Relaxed surfaces of NdOsCoSi2 (I-4m2)

Miller indices refer to the conventional cell with roughly a = 4.1 Å, c = 9.9 Å. A slab's termination, or an adsorbate's site, needn't be the most stable one. Unless it was free, the lattice is the bulk crystal's, which may come from another functional.

A (001) slab (6 Co, 6 Nd, 6 Os and 12 Si atoms), relaxed in r2SCAN:
30
Lattice="5.7414 0 0 0 5.7414 0 0 0 30.483" pbc="T T F"
Nd 0 0 8.087
Si 2.871 0 9.097
Si 0 2.871 9.096
Os 1.466 1.467 10.249
Os 4.276 4.275 10.249
Co 4.281 1.462 10.276
Co 1.46 4.279 10.276
Si 0 0 11.378
Si 2.871 2.871 11.491
Nd 2.871 0 12.749
Nd 0 2.871 12.759
Si 0 0 14.072
Si 2.871 2.871 14.076
Co 1.436 1.435 15.241
Os 4.308 1.435 15.241
Os 1.434 4.306 15.241
Co 4.305 4.306 15.241
Si 2.871 0 16.407
Si 0 2.871 16.411
Nd 0 0 17.724
Nd 2.871 2.871 17.734
Si 2.871 0 18.992
Si 0 2.871 19.105
Os 1.466 1.404 20.234
Co 4.281 1.408 20.207
Co 1.46 4.333 20.207
Os 4.276 4.338 20.234
Si 0 0 21.387
Si 2.871 2.871 21.386
Nd 0 2.871 22.396

A (001) slab (3 Co, 3 Nd, 3 Os and 6 Si atoms), relaxed in r2SCAN with the first 5 atoms held:
15
Lattice="4.0598 0 0 0 4.0598 0 0 0 29.1557" pbc="T T F"
Si 2.03 2.03 12.748
Co 2.03 0 13.914
Os 0 2.03 13.914
Si 0 0 15.081
Nd 2.03 2.03 16.408
Si 0 0 7.898
Os 2.03 0 8.948
Co 0 2.03 8.996
Si 2.03 2.03 10.095
Nd 0 0 11.413
Si 0 0 17.709
Os 2.03 0 18.9
Co 0 2.03 18.889
Si 2.03 2.03 20.109
Nd 0 0 21.156

A (105) slab (6 Co, 6 Nd, 6 Os and 12 Si atoms), relaxed in r2SCAN with the first 12 atoms held:
30
Lattice="4.0598 0 0 -2.0299 11.3088 0 0 0 25.9673" pbc="T T F"
Nd 0 4.4 11.045
Si 2.03 6.807 11.341
Os 2.03 9.143 11.493
Co 0 7.321 12.388
Si 0 9.658 12.54
Nd 0 0.756 12.836
Si 2.03 3.163 13.132
Os 2.03 5.499 13.283
Co 0 3.678 14.179
Si 0 6.014 14.33
Nd 2.03 8.421 14.626
Si 0 10.828 14.922
Si 0 2.88 7.926
Os 0 5.141 8.092
Co 2.03 3.365 8.904
Si 2.03 5.699 9.044
Nd 0 8.1 9.302
Si 2.03 10.472 9.58
Os 0 1.469 9.728
Co 0 10.966 10.617
Si 2.03 1.973 10.753
Os 2.03 1.866 15.081
Co 0 0.061 15.936
Si 0 2.41 16.161
Nd 2.03 4.783 16.362
Si 0 7.1 16.744
Os 0 9.49 16.859
Co 2.03 7.801 17.378
Si 2.03 10.043 17.892
Nd 2.03 0.953 17.981
